Relaxed structures: Fm-3m CoSi2(110) on Pnma GdGaO3(100)

2 cells of CoSi2(110) on 1 of GdGaO3(100), with [001] along [001]; the film is strained by +1.0% and −0.4% in the plane and +0.0% along its normal. The learned potential PET-MAD placed the film on the substrate, for up to three pairs of terminations. DFT then relaxed up to 6 Å on each side of the interface, with the rest of the substrate held and the rest of the film rigid, and the same atoms of each slab alone.

The interface (14 Co, 14 Ga, 14 Gd, 42 O and 28 Si atoms), relaxed in r2SCAN+rVV10:
112
Lattice="5.2852 0 0 0 7.5784 0 0 0 44.8" pbc="T T F"
O 3.55 0.148 6.856
O 3.549 3.644 6.854
O 0.559 1.896 7.467
Gd 2.801 5.686 7.485
Ga 5.169 0.13 7.821
Ga 5.168 3.662 7.819
O 4.969 5.684 7.817
Gd 2.694 1.897 7.944
O 1.566 4.185 8.786
O 1.566 7.183 8.786
O 4.279 0.395 9.489
O 4.276 3.39 9.486
Gd 0.147 5.684 10.102
O 2.079 1.895 10.257
Ga 2.631 0.022 10.455
Ga 2.631 3.769 10.456
O 3.182 5.684 10.584
Gd 5.202 1.895 10.868
O 1.068 4.203 11.59
O 1.069 7.164 11.591
O 3.69 0.392 12.128
O 3.69 3.397 12.128
Gd 2.554 5.684 12.885
O 0.527 1.895 13.067
Ga 0 0 13.233
Ga 0 3.789 13.233
O 4.758 5.684 13.399
Gd 2.731 1.895 13.581
O 1.595 4.181 14.338
O 1.595 7.186 14.338
O 4.238 0.392 14.892
O 4.238 3.397 14.892
Gd 0.088 5.684 15.649
O 2.115 1.895 15.831
Ga 2.643 0 15.997
Ga 2.643 3.789 15.997
O 3.17 5.684 16.163
Gd 5.197 1.895 16.345
O 1.048 4.181 17.102
O 1.048 7.186 17.102
O 3.69 0.392 17.656
O 3.69 3.397 17.656
Gd 2.554 5.684 18.413
O 0.527 1.895 18.595
Ga 0 0 18.761
Ga 0 3.789 18.761
O 4.758 5.684 18.927
Gd 2.731 1.895 19.109
O 1.595 4.181 19.866
O 1.595 7.186 19.866
O 4.236 0.385 20.424
O 4.236 3.404 20.424
Gd 0.087 5.684 21.19
O 2.13 1.895 21.357
Ga 2.639 0.001 21.518
Ga 2.639 3.788 21.518
O 3.156 5.684 21.704
Gd 5.204 1.895 21.873
O 1.054 4.146 22.599
O 1.054 7.222 22.6
O 3.671 0.395 23.208
O 3.671 3.395 23.208
Gd 2.605 5.684 23.955
O 0.471 1.895 24.127
Ga 5.282 3.831 24.252
O 4.844 5.684 24.284
Ga 5.282 7.537 24.252
Gd 2.688 1.895 24.658
O 1.685 4.01 25.28
O 1.685 7.359 25.28
Co 5.16 1.897 26.691
Si 4.03 0.014 26.921
Si 1.196 3.833 26.942
Si 4.03 3.779 26.922
Co 5.094 5.686 26.907
Si 1.196 7.538 26.942
Co 2.618 0.016 28.627
Si 1.277 1.897 28.634
Co 2.618 3.778 28.627
Si 3.943 1.897 28.701
Si 1.284 5.686 28.688
Si 3.898 5.686 28.773
Co 5.277 1.897 30.52
Co 5.273 5.686 30.548
Si 1.304 0.004 30.555
Si 3.95 0.01 30.562
Si 1.304 3.79 30.555
Si 3.95 3.784 30.562
Co 2.629 0.003 32.427
Si 1.314 1.897 32.427
Si 3.944 1.898 32.427
Co 2.629 3.792 32.427
Si 1.314 5.686 32.427
Si 3.944 5.687 32.427
Si 1.298 0.001 34.275
Si 3.961 0 34.276
Co 5.27 1.893 34.31
Si 1.298 3.79 34.275
Si 3.961 3.789 34.276
Co 5.27 5.682 34.31
Co 2.625 0 36.149
Co 2.625 3.789 36.149
Si 1.304 1.897 36.178
Si 3.948 1.897 36.174
Si 1.304 5.686 36.178
Si 3.948 5.686 36.174
Si 1.242 0.006 37.946
Si 4.003 0.005 37.949
Si 1.242 3.796 37.946
Si 4.003 3.794 37.949
Co 5.264 1.899 38.012
Co 5.264 5.689 38.012

The strained slab of Fm-3m CoSi2(110) alone (14 Co and 28 Si atoms), relaxed in r2SCAN+rVV10:
42
Lattice="5.2852 0 0 0 7.5784 0 0 0 25.6" pbc="T T F"
Co 5.208 1.903 7.153
Co 5.208 5.692 7.153
Si 1.216 0.009 7.272
Si 3.914 0.009 7.271
Si 1.216 3.798 7.272
Si 3.914 3.798 7.271
Si 1.237 1.903 9.048
Si 3.894 1.903 9.049
Si 1.237 5.692 9.048
Si 3.894 5.692 9.049
Co 2.566 0.008 9.061
Co 2.566 3.797 9.061
Si 1.227 0.008 10.941
Si 3.905 0.009 10.941
Co 5.209 1.903 10.918
Si 1.227 3.798 10.941
Si 3.905 3.798 10.941
Co 5.209 5.692 10.918
Co 2.566 0.008 12.801
Si 1.251 1.902 12.8
Si 3.881 1.903 12.801
Co 2.566 3.797 12.801
Si 1.251 5.691 12.8
Si 3.881 5.693 12.801
Si 1.235 0.007 14.649
Si 3.898 0.006 14.65
Si 1.235 3.796 14.649
Si 3.898 3.795 14.65
Co 5.207 1.899 14.683
Co 5.207 5.688 14.683
Co 2.562 0.006 16.522
Si 3.885 1.902 16.547
Co 2.562 3.795 16.522
Si 3.885 5.691 16.547
Si 1.242 1.902 16.552
Si 1.242 5.691 16.552
Si 1.179 0.012 18.32
Si 3.94 0.01 18.323
Si 1.179 3.801 18.32
Si 3.94 3.8 18.323
Co 5.201 1.905 18.386
Co 5.201 5.694 18.386
